Relaxed point defects in Y5Ni8Rh4 (I-4m2)

Each is one defect in a periodic cell, named by the atoms that it adds and removes. Nearby atoms may have rearranged, and its site needn't be the most stable one. Unless it was free, the lattice is the bulk crystal's, which may come from another functional.

One interstitial He atom (HeNi32Rh16Y20), relaxed in PBEsol with the lattice free:
69
Lattice="-10.102 0 0 0 -10.102 0 7.5765 -7.5765 10.6835" pbc="T T T"
He -0.006 -0.006 0
Ni -7.57 -8.789 0.929
Ni -2.531 -8.789 0.929
Ni -7.575 -6.361 0.922
Ni -2.527 -6.361 0.922
Ni -7.575 -3.74 0.921
Ni -2.527 -3.74 0.922
Ni -7.57 -1.313 0.928
Ni -2.531 -1.313 0.929
Y -5.051 -7.578 1.422
Y 0 -7.547 1.429
Y 0 -2.556 1.429
Y -5.051 -2.524 1.421
Rh -6.294 -10.103 2.654
Rh -3.808 -10.102 2.656
Rh -1.252 -10.103 2.683
Rh 1.252 -10.103 2.681
Rh -6.295 -5.05 2.652
Rh -3.807 -5.05 2.654
Rh -1.248 -5.05 2.66
Rh 1.249 -5.05 2.658
Y -7.574 -7.576 3.532
Y -2.528 -7.576 3.532
Y -7.574 -2.526 3.533
Y -2.528 -2.526 3.534
Ni -5.052 -11.389 4.469
Ni 0.001 -11.393 4.476
Ni -5.053 -8.817 4.468
Ni 0.002 -8.813 4.475
Ni -5.053 -6.334 4.466
Ni 0.002 -6.335 4.468
Ni -5.052 -3.766 4.467
Ni 0.001 -3.766 4.469
Y -2.525 -10.101 5.342
Y 2.525 -10.102 5.34
Y -2.526 -5.051 5.343
Y 2.526 -5.05 5.342
Ni -3.812 -12.628 6.215
Ni -1.24 -12.629 6.216
Ni 1.242 -12.629 6.217
Ni 3.811 -12.628 6.216
Ni -3.816 -7.575 6.207
Ni -1.236 -7.574 6.209
Ni 1.242 -7.574 6.216
Ni 3.811 -7.575 6.214
Y 5.05 -10.104 7.149
Y 0.001 -15.15 7.151
Y 5.05 -15.15 7.151
Y 0.001 -10.104 7.151
Rh -2.526 -13.87 8.03
Rh 2.526 -13.872 8.032
Rh -2.526 -11.384 8.028
Rh 2.526 -11.383 8.03
Rh -2.526 -8.828 8.001
Rh 2.526 -8.825 8.023
Rh -2.526 -6.325 8.003
Rh 2.526 -6.328 8.025
Y -0.001 -12.627 9.262
Y 5.053 -12.627 9.263
Y 0.03 -7.576 9.254
Y 5.021 -7.577 9.255
Ni 1.215 -15.152 9.762
Ni 3.836 -15.152 9.763
Ni -1.212 -15.147 9.755
Ni 6.263 -15.147 9.756
Ni -1.212 -10.108 9.754
Ni 1.215 -10.103 9.761
Ni 3.836 -10.103 9.761
Ni 6.263 -10.108 9.754
